Relaxed structures: amorphous Zr67Cu28Al5

A learned potential made each cell by melting and quenching, and DFT then relaxed it at 0 K.

A cell of the glass, with its volume free (Al5Cu27Zr65), relaxed in r2SCAN:
97
Lattice="12.3958 0 0 0 12.3958 0 0 0 12.3958" pbc="T T T"
Zr 6.259 11.259 0.014
Zr 5.217 1.654 0.342
Zr 1.428 8.939 0.334
Cu 4.873 4.459 0.377
Cu 7.958 1.349 0.516
Zr 8.226 9.182 0.462
Zr 5.121 8.185 0.588
Al 2.377 1.39 0.738
Cu 10.722 5.56 0.712
Zr 0.138 3.228 0.868
Zr 2.84 6.065 0.875
Cu 6.782 5.907 1.11
Zr 3.361 11.172 1.112
Cu 9.327 11.638 1.078
Zr 0.185 12.074 1.275
Zr 9.343 3.585 1.619
Zr 10.95 9.522 2.009
Zr 0.059 6.748 2.366
Zr 9.095 6.977 2.394
Zr 3.091 3.403 2.482
Zr 6.292 3.493 2.487
Cu 3.182 8.351 2.522
Zr 10.493 1.074 2.745
Zr 7.414 0.413 2.828
Cu 6.62 7.709 2.845
Zr 5.419 10.143 2.972
Zr 1.301 9.977 3.211
Zr 4.471 0.88 3.289
Zr 4.404 6.216 3.554
Zr 8.485 9.944 3.616
Zr 11.902 3.524 3.719
Cu 1.752 5.204 3.71
Zr 1.34 0.918 3.766
Cu 10.091 5.454 4.199
Al 7.204 5.601 4.279
Zr 8.854 3.063 4.511
Cu 1.671 7.512 4.56
Zr 11.139 8.304 4.673
Zr 11.343 11.276 4.738
Cu 3.264 11.329 4.926
Zr 4.966 3.618 5.155
Al 8.867 0.195 5.34
Cu 6.613 1.598 5.315
Zr 6.219 11.303 5.435
Zr 3.893 8.806 5.519
Zr 6.713 8.342 5.609
Zr 1.782 3.187 5.784
Cu 2.913 5.674 5.801
Zr 12.266 5.751 5.797
Cu 1.325 9.762 5.778
Zr 11.489 1.515 6.213
Zr 9.055 6.724 6.332
Cu 1.161 12.237 6.266
Cu 7.535 4.299 6.414
Zr 3.961 0.985 6.549
Zr 5.464 5.957 6.819
Zr 8.858 9.963 6.83
Cu 8.434 2.044 6.951
Zr 10.294 4.003 7.335
Zr 11.705 9.344 7.365
Zr 1.848 7.434 7.475
Cu 6.705 0.3 7.639
Cu 4.845 10.824 7.558
Zr 6.164 2.826 8.2
Zr 3.475 4.305 8.248
Zr 2.365 10.746 8.157
Zr 9.323 0.026 8.421
Cu 7.576 7.871 8.449
Zr 4.885 8.232 8.377
Zr 1.761 1.54 8.508
Zr 11.003 6.586 8.683
Zr 0.719 4.49 8.753
Zr 7.993 5.315 8.932
Cu 11.349 2.02 8.994
Zr 11.917 11.754 9.062
Zr 6.794 10.646 9.281
Cu 8.864 2.579 9.359
Zr 9.6 9.153 9.74
Zr 4.392 0.448 9.789
Zr 0.499 8.886 9.94
Zr 2.888 6.742 10.351
Al 7.22 0.992 10.451
Cu 5.143 3.163 10.518
Zr 5.552 5.895 10.566
Zr 10.655 4.147 10.673
Zr 3.858 9.731 10.713
Cu 6.656 8.456 10.761
Cu 0.404 1.865 10.968
Zr 1.71 11.897 11.049
Cu 8.766 11.389 11.065
Zr 2.62 3.557 11.236
Zr 8.639 6.6 11.549
Zr 10.227 1.205 11.623
Zr 7.577 3.744 11.595
Zr 0.418 6.026 11.56
Al 11.166 10.598 11.693
Cu 10.949 7.992 12.113

A cell of the glass, with its volume free (Al5Cu29Zr69), relaxed in r2SCAN:
103
Lattice="12.644 0 0 0 12.644 0 0 0 12.644" pbc="T T T"
Zr 7.819 0.229 0.054
Al 1.629 0.455 0.093
Cu 3.934 9.542 0.236
Zr 4.497 12.142 0.197
Zr 0.254 3.079 0.439
Zr 8.561 9.464 0.475
Cu 3.789 6.93 0.825
Zr 1.423 8.215 0.76
Zr 7.93 3.329 0.877
Cu 10.3 1.755 0.972
Zr 8.898 6.338 1.06
Al 0.151 10.809 1.071
Cu 6.025 10.28 1.411
Cu 5.061 3.422 1.528
Zr 2.568 4.677 1.616
Zr 10.147 11.532 1.789
Zr 3.031 1.712 2.247
Zr 5.911 5.77 2.242
Zr 11.03 8.429 2.194
Zr 12.514 0.82 2.497
Zr 6.097 1.087 2.52
Zr 10.758 4.119 2.464
Zr 2.632 11.421 2.513
Cu 7.684 11.453 2.612
Zr 4.418 8.624 2.811
Zr 0.186 6.316 3.086
Zr 7.389 8.384 3.06
Zr 9.124 1.391 3.379
Cu 1.809 8.566 3.387
Cu 5.343 11.07 3.577
Zr 7.844 4.128 3.699
Zr 3.233 6.14 3.976
Zr 0.039 10.336 4.011
Zr 1.525 3.494 4.198
Zr 4.734 3.549 4.304
Zr 9.332 6.524 4.283
Zr 9.567 10.01 4.34
Al 10.996 12.456 4.759
Zr 4.371 0.413 5.013
Zr 11.679 2.468 5.016
Zr 1.398 0.363 5.149
Cu 6.952 2.013 5.158
Cu 5.904 9.24 5.211
Zr 7.398 11.829 5.26
Zr 6.155 6.306 5.436
Zr 3.138 10.326 5.411
Cu 9.663 3.947 5.511
Zr 11.212 8.061 5.614
Zr 12.129 5.269 5.928
Cu 3.925 7.873 5.875
Zr 1.231 7.833 5.987
Cu 3.381 2.352 6.463
Zr 9.317 1.295 6.681
Zr 8.157 8.571 6.665
Zr 3.129 5.357 6.844
Cu 0.78 10.562 6.79
Cu 9.673 6.03 6.921
Cu 5.4 3.758 6.952
Zr 10.716 10.759 7.012
Cu 12.292 0.53 7.264
Zr 1.039 3.019 7.388
Zr 6.034 1.174 7.455
Zr 5.414 10.715 7.521
Zr 7.951 4.119 7.557
Cu 5.436 8.015 7.652
Cu 0.718 6.118 8.116
Cu 12.198 8.439 8.137
Zr 2.805 12.349 8.063
Zr 8.112 11.515 8.181
Zr 2.721 9.04 8.303
Zr 10.826 3.299 8.362
Cu 8.191 6.728 8.683
Zr 5.601 5.76 8.883
Cu 9.833 8.92 8.973
Al 10.634 0.415 9.077
Zr 3.563 2.846 9.184
Zr 12.365 10.863 9.341
Cu 6.155 3.212 9.471
Cu 2.872 5.748 9.464
Zr 10.794 6.319 9.471
Zr 6.987 8.887 9.71
Zr 0.74 1.304 9.96
Zr 8.419 1.885 9.963
Zr 6.03 0.01 10.062
Al 4.279 10.584 10.203
Zr 0.648 4.377 10.262
Zr 0.877 7.683 10.368
Cu 3.293 0.514 10.691
Zr 9.232 11.065 10.682
Zr 3.881 7.835 10.815
Zr 7.867 5.044 10.884
Cu 8.963 7.629 11.083
Zr 1.726 10.613 11.258
Zr 10.523 3.473 11.453
Zr 4.659 4.858 11.737
Cu 6.363 10.441 11.691
Zr 11.341 9.137 11.768
Zr 11.421 0.106 11.869
Zr 5.554 2.146 11.92
Cu 2.692 2.759 11.932
Cu 2.044 5.794 11.967
Zr 11.794 6.132 12.572
Zr 6.254 7.677 12.584

A cell of the glass, with its volume free (Al5Cu27Zr65), relaxed in r2SCAN:
97
Lattice="12.3899 0 0 0 12.3899 0 0 0 12.3899" pbc="T T T"
Cu 1.4 9.44 0.087
Zr 0.919 4.76 0.223
Zr 1.892 1.628 0.257
Zr 6.579 2.878 0.269
Cu 9.91 8.215 0.69
Al 10.593 5.5 0.983
Al 5.187 6.092 0.965
Zr 11.54 0.388 1.14
Zr 6.079 10.755 1.109
Zr 4.673 1.159 1.664
Zr 6.967 8.186 1.733
Zr 7.825 5.117 1.794
Cu 11.922 9.823 1.845
Cu 7.439 0.528 1.875
Zr 3.732 8.684 1.894
Zr 1.721 11.56 1.923
Zr 9.169 10.638 2.043
Zr 9.568 2.377 2.105
Cu 4.996 4.002 2.285
Zr 0.365 7.197 2.359
Zr 12.381 3.577 2.532
Cu 2.689 2.944 2.618
Zr 2.839 5.633 2.862
Zr 9.448 7.59 3.128
Cu 4.148 11.041 3.188
Zr 6.988 2.664 3.441
Cu 0.854 1.298 3.557
Cu 5.961 0.082 3.954
Zr 9.946 4.87 3.955
Zr 6.172 6.22 4.056
Cu 11.826 9.019 4.095
Zr 6.677 9.911 4.106
Zr 11.653 11.651 4.09
Zr 3.314 1.01 4.433
Zr 8.692 0.225 4.493
Zr 1.971 10.193 4.512
Cu 0.429 5.347 4.618
Cu 1.448 7.568 4.924
Zr 4.074 8.171 4.862
Zr 10.87 2.182 5.021
Zr 4.513 3.811 5.062
Al 11.278 7.062 5.387
Zr 9.503 9.661 5.516
Zr 1.47 3.295 5.815
Cu 3.046 5.85 5.805
Al 6.117 1.504 5.971
Zr 7.618 4.128 5.961
Zr 8.443 6.911 6.262
Zr 4.364 11.285 6.326
Zr 1.179 0.072 6.611
Zr 0.042 9.512 6.735
Al 10.645 12.053 6.722
Zr 6.038 8.934 6.797
Zr 7.449 11.379 6.878
Zr 10.92 4.477 7.004
Zr 5.497 6.169 7.213
Zr 3.516 1.713 7.447
Zr 8.81 1.702 7.424
Zr 1.038 6.325 7.435
Cu 11.815 1.965 7.575
Zr 3.077 8.861 7.752
Cu 5.962 3.336 7.983
Zr 10.663 7.344 8.133
Cu 5.96 0.807 8.334
Zr 3.473 4.422 8.352
Zr 9.816 10.231 8.715
Zr 8.457 5.16 8.789
Zr 7.542 8.131 9.108
Cu 0.256 10.782 9.088
Zr 2.623 11.902 9.314
Cu 10.291 3.053 9.398
Cu 3.657 6.924 9.534
Zr 5.528 10.824 9.459
Zr 1.297 2.659 9.574
Cu 7.956 12.108 9.553
Zr 11.167 0.445 9.718
Zr 0.715 8.269 9.787
Zr 7.605 2.35 9.923
Cu 1.749 5.506 10.104
Zr 11.463 5.435 10.198
Zr 4.406 1.847 10.492
Zr 5.827 5.043 10.537
Cu 3.075 9.316 10.502
Cu 10.158 8.047 10.559
Zr 5.362 8.239 11.35
Zr 8.058 9.876 11.398
Cu 0.936 11.773 11.415
Cu 6.365 0.234 11.561
Cu 8.871 4.047 11.637
Zr 8.254 6.632 11.64
Zr 11.199 10.21 11.683
Zr 11.17 2.81 11.931
Zr 9.04 0.382 12.023
Zr 3.539 4.058 12.091
Zr 3.688 11.334 12.083
Zr 2.576 7.009 12.211
Cu 12.02 7.444 12.166

A cell of the glass, with its volume free (Al5Cu29Zr69), relaxed in r2SCAN:
103
Lattice="12.6344 0 0 0 12.6344 0 0 0 12.6344" pbc="T T T"
Cu 1.533 5.732 0.068
Zr 8.125 1.597 0.606
Zr 2.71 11.128 0.649
Zr 2.771 1.598 0.756
Zr 7.076 4.536 0.844
Cu 10.931 12.547 0.76
Zr 11.613 6.081 0.956
Cu 10.359 8.532 0.951
Cu 11.104 2.383 1.07
Zr 3.832 4.69 1.091
Zr 7.592 8.881 1.186
Zr 12.426 10.331 1.357
Cu 9.039 6.31 1.633
Zr 2.651 7.998 1.813
Zr 5.429 2.159 2.246
Zr 0.762 3.289 2.176
Zr 5.675 7.003 2.184
Cu 4.977 9.875 2.153
Al 9.56 3.893 2.275
Cu 4.377 12.262 2.301
Cu 12.568 8.032 2.545
Zr 7.003 11.935 2.586
Cu 1.245 5.819 2.666
Zr 9.61 10.643 2.808
Zr 0.366 0.269 2.893
Zr 9.948 0.895 3.043
Cu 3.078 3.63 3.423
Cu 5.446 4.566 3.494
Cu 3.51 6.062 3.596
Zr 9.847 8.044 3.64
Zr 2.284 10.518 3.581
Cu 11.323 2.911 3.801
Zr 3.072 1.105 4.035
Zr 7.764 5.704 4.011
Zr 11.361 5.722 3.976
Zr 7.523 2.576 4.077
Cu 4.094 8.483 4.059
Zr 6.779 8.997 4.319
Cu 4.787 11.071 4.417
Zr 11.939 10.212 4.647
Cu 5.804 0.592 4.745
Zr 1.399 7.711 4.714
Cu 8.24 12.413 4.892
Zr 0.628 2.313 5.451
Zr 2.048 4.899 5.557
Zr 4.744 3.194 5.795
Zr 5.133 6.527 5.786
Zr 9.714 3.254 5.912
Zr 9.161 10.075 6.048
Zr 1.18 12.061 6.027
Zr 10.797 0.286 6.071
Cu 11.838 4.832 6.273
Zr 9.025 6.666 6.298
Cu 6.491 11.156 6.259
Zr 4.02 9.641 6.557
Cu 1.28 9.461 6.672
Zr 4.03 0.164 6.854
Zr 11.876 7.452 6.86
Zr 7.375 1.077 7.073
Zr 7.215 4.266 7.079
Al 2.559 7.162 7.28
Zr 6.716 8.619 7.506
Cu 11.848 2.834 7.618
Zr 2.444 2.587 7.854
Zr 11.649 10.596 7.971
Zr 0.805 4.983 8.391
Zr 4.205 5.036 8.36
Al 2.367 11.015 8.535
Zr 10.036 4.979 8.613
Zr 8.814 11.321 8.714
Zr 0.292 0.697 8.804
Zr 9.565 8.316 8.777
Zr 9.768 1.856 8.88
Zr 5.117 2.157 8.932
Zr 5.442 11.261 8.936
Zr 7.179 6.324 9.238
Zr 0.974 8.519 9.192
Zr 4.316 8.047 9.529
Cu 12.097 3.164 10.019
Cu 2.326 6.276 10.241
Zr 7.447 0.43 10.336
Zr 7.355 3.605 10.342
Cu 10.891 11.999 10.401
Zr 3.143 0.472 10.46
Zr 12.015 6.138 10.645
Zr 7.073 9.271 10.636
Cu 3.428 10.289 10.743
Zr 2.407 3.53 10.894
Cu 4.968 4.89 10.977
Zr 11.129 9.186 10.99
Zr 0.734 11.112 11.027
Cu 10.067 1.291 11.472
Zr 9.069 6.915 11.601
Zr 10.005 3.968 11.743
Al 6.149 6.822 11.903
Zr 0.209 1.197 11.988
Zr 5.308 2.304 12.046
Cu 3.694 6.795 12.107
Zr 1.264 8.362 12.084
Cu 0.078 3.842 12.295
Zr 8.961 11.129 12.335
Zr 5.691 11.735 12.329
Al 4.688 8.978 12.523

A cell of the glass, with its volume free (Al5Cu27Zr65), relaxed in r2SCAN:
97
Lattice="12.3792 0 0 0 12.3792 0 0 0 12.3792" pbc="T T T"
Zr 6.587 2.426 0.016
Zr 0.753 9.098 0.155
Cu 8.69 10.009 0.172
Zr 0.581 3.726 0.545
Zr 9.195 5.504 0.468
Zr 1.264 12.262 0.733
Cu 4.025 3.401 0.941
Zr 5.821 10.28 0.93
Al 4.153 0.609 0.97
Cu 11.842 6.149 1.095
Cu 9.115 0.13 1.333
Zr 2.388 6.238 1.364
Cu 6.586 0.297 1.716
Cu 10.319 8.013 1.921
Zr 11.003 10.575 1.943
Zr 11.543 1.499 2.106
Cu 10.616 4.062 2.148
Zr 6.848 4.704 2.062
Zr 4.762 7.602 2.127
Zr 2.659 9.681 2.068
Zr 7.73 7.806 2.256
Cu 8.084 10.633 2.462
Zr 2.282 2.073 2.703
Zr 8.478 2.33 2.737
Al 0.219 7.78 2.776
Zr 5.43 2.21 3.323
Zr 3.965 4.704 3.479
Zr 0.614 4.743 3.614
Zr 3.916 11.961 3.594
Zr 0.739 11.655 3.71
Zr 10.016 6.181 3.846
Zr 5.758 9.494 4.087
Zr 10.27 0.273 4.402
Cu 5.733 6.571 4.419
Zr 2.541 7.232 4.434
Zr 9.578 9.531 4.396
Zr 7.239 12.177 4.417
Cu 0.313 2.092 4.584
Al 10.421 3.275 4.599
Cu 12.283 9.169 4.68
Zr 7.23 4.417 4.889
Cu 7.952 7.482 5.016
Cu 2.392 3.375 5.25
Cu 12.177 6.654 5.424
Zr 2.599 9.91 5.501
Zr 2.078 0.541 6.101
Cu 12.309 4.14 6.187
Zr 4.928 11.467 6.28
Zr 8.398 1.905 6.378
Zr 4.982 2.088 6.436
Cu 1.919 5.647 6.474
Zr 4.833 7.879 6.548
Zr 7.521 9.758 6.708
Cu 9.289 11.622 6.666
Zr 4.473 4.942 6.792
Cu 0.711 8.421 6.849
Zr 11.549 1.672 6.916
Zr 10.367 8.158 6.93
Zr 11.902 10.944 6.893
Zr 9.695 4.866 6.961
Zr 7.315 6.527 7.33
Cu 6.905 3.875 7.656
Zr 2.085 2.99 7.895
Cu 2.163 10.7 8.07
Zr 12.331 5.954 8.292
Zr 6.815 12.214 8.266
Zr 2.557 7.864 8.516
Al 3.639 0.54 8.628
Cu 2.655 5.206 9.032
Cu 6.808 8.445 9.017
Zr 4.707 10.028 8.966
Zr 10.067 0.255 9.074
Zr 0.741 0.426 9.215
Zr 10.831 3.313 9.345
Zr 9.546 6.804 9.386
Zr 5.008 3.147 9.518
Zr 5.077 6.32 9.511
Zr 0 9.26 9.498
Zr 7.914 2.034 9.578
Zr 9.102 9.878 9.579
Cu 0.879 3.84 10.218
Zr 7.785 4.67 10.232
Cu 6.643 10.233 10.748
Zr 5.346 0.22 10.854
Zr 1.046 6.534 11.024
Zr 2.754 10.996 11.038
Cu 11.136 5.169 11.147
Zr 2.773 2.035 11.232
Cu 12.209 1.695 11.338
Cu 3.057 4.718 11.339
Zr 3.931 8.268 11.547
Zr 11.075 11.426 11.538
Al 8.138 12.201 11.466
Zr 7.35 7.69 11.563
Zr 10.549 8.122 11.705
Zr 9.724 2.395 12.062
Zr 5.378 5.538 12.285

A cell of the glass, with its volume free (Al5Cu29Zr69), relaxed in r2SCAN:
103
Lattice="12.6415 0 0 0 12.6415 0 0 0 12.6415" pbc="T T T"
Cu 0.126 4.62 0.109
Zr 12.159 9.025 0.394
Zr 2.942 9.549 0.473
Zr 6.643 8.889 0.577
Zr 9.142 1.502 0.686
Zr 0.572 11.816 0.763
Zr 9.772 4.684 0.927
Cu 7.532 11.472 0.982
Zr 3.336 12.535 1.041
Zr 5.985 1.196 1.137
Zr 4.359 6.779 1.545
Zr 1.786 2.21 1.733
Zr 9.571 8.029 1.704
Al 1.846 5.152 1.843
Al 12.048 6.46 1.767
Zr 10.172 11.255 1.786
Cu 11.702 0.988 1.971
Zr 7.366 6.085 2.099
Zr 4.487 3.743 2.332
Zr 11.936 3.571 2.54
Zr 1.787 8.023 2.603
Zr 7.634 3.167 2.767
Zr 5.034 10.643 2.76
Cu 8.067 10.032 2.93
Cu 6.578 8.155 3.337
Zr 7.573 0.113 3.423
Zr 1.998 10.992 3.395
Zr 11.81 9.086 3.65
Cu 11.799 11.914 3.745
Cu 3.176 5.801 3.843
Zr 4.076 0.882 3.915
Zr 9.862 5.321 3.918
Zr 10.108 1.693 4.086
Al 1.793 3.794 4.134
Zr 0.879 1.12 4.416
Zr 4.324 8.095 4.629
Zr 0.101 6.167 4.676
Zr 9.044 8.089 4.809
Cu 6.135 2.335 4.903
Zr 5.864 5.127 4.907
Cu 12.091 3.52 5.223
Cu 3.822 3.328 5.264
Zr 6.81 10.117 5.328
Cu 8.307 3.623 5.38
Zr 9.724 11.197 5.366
Cu 5.963 12.557 5.596
Cu 6.691 7.445 5.823
Zr 1.466 8.621 5.782
Al 0.243 11.097 5.783
Zr 3.85 10.849 5.925
Zr 2.7 5.836 6.431
Cu 10.486 6.321 6.372
Zr 8.264 1.227 6.553
Zr 11.539 0.834 6.762
Al 8.188 5.602 6.899
Zr 1.421 3.14 7.041
Zr 11.341 8.775 7.034
Cu 6.579 3.645 7.115
Zr 2.015 0.184 7.293
Zr 4.789 1.597 7.269
Zr 10.6 3.71 7.392
Cu 0.049 5.71 7.384
Cu 3.466 8.181 7.443
Cu 4.231 4.145 7.559
Cu 5.663 9.235 7.57
Cu 7.186 11.432 7.563
Zr 8.507 8.528 7.69
Zr 5.59 6.574 8.063
Cu 2.261 10.179 8.143
Zr 9.561 11.389 8.567
Cu 8.291 3.367 8.726
Zr 12.48 10.973 8.723
Cu 6.97 1.087 8.925
Zr 4.962 11.582 8.869
Zr 10.316 6.284 9.1
Zr 0.719 7.706 9.058
Zr 0.132 1.268 9.439
Zr 2.82 2.483 9.468
Cu 7.663 5.721 9.506
Zr 3.033 5.725 9.557
Zr 9.888 1.42 9.757
Zr 5.726 3.78 9.801
Zr 0.357 4.424 10.003
Zr 3.627 8.852 10.013
Zr 7.024 9.126 10.03
Zr 10.521 8.958 10.159
Zr 2.322 11.807 10.619
Zr 9.908 4.048 10.82
Cu 7.588 2.151 11.049
Cu 0.874 9.621 10.963
Zr 7.79 12.054 11.014
Zr 4.858 1.213 11.07
Zr 5.348 6.641 11.312
Zr 11.042 11.751 11.427
Cu 11.374 6.502 11.74
Zr 8.475 6.844 11.746
Cu 1.875 1.537 11.776
Zr 5.138 11.007 11.789
Zr 3.253 4.004 12.069
Zr 1.694 6.889 12.051
Zr 11.951 2.093 12.212
Cu 9.074 9.748 12.241
Zr 6.757 4.081 12.639
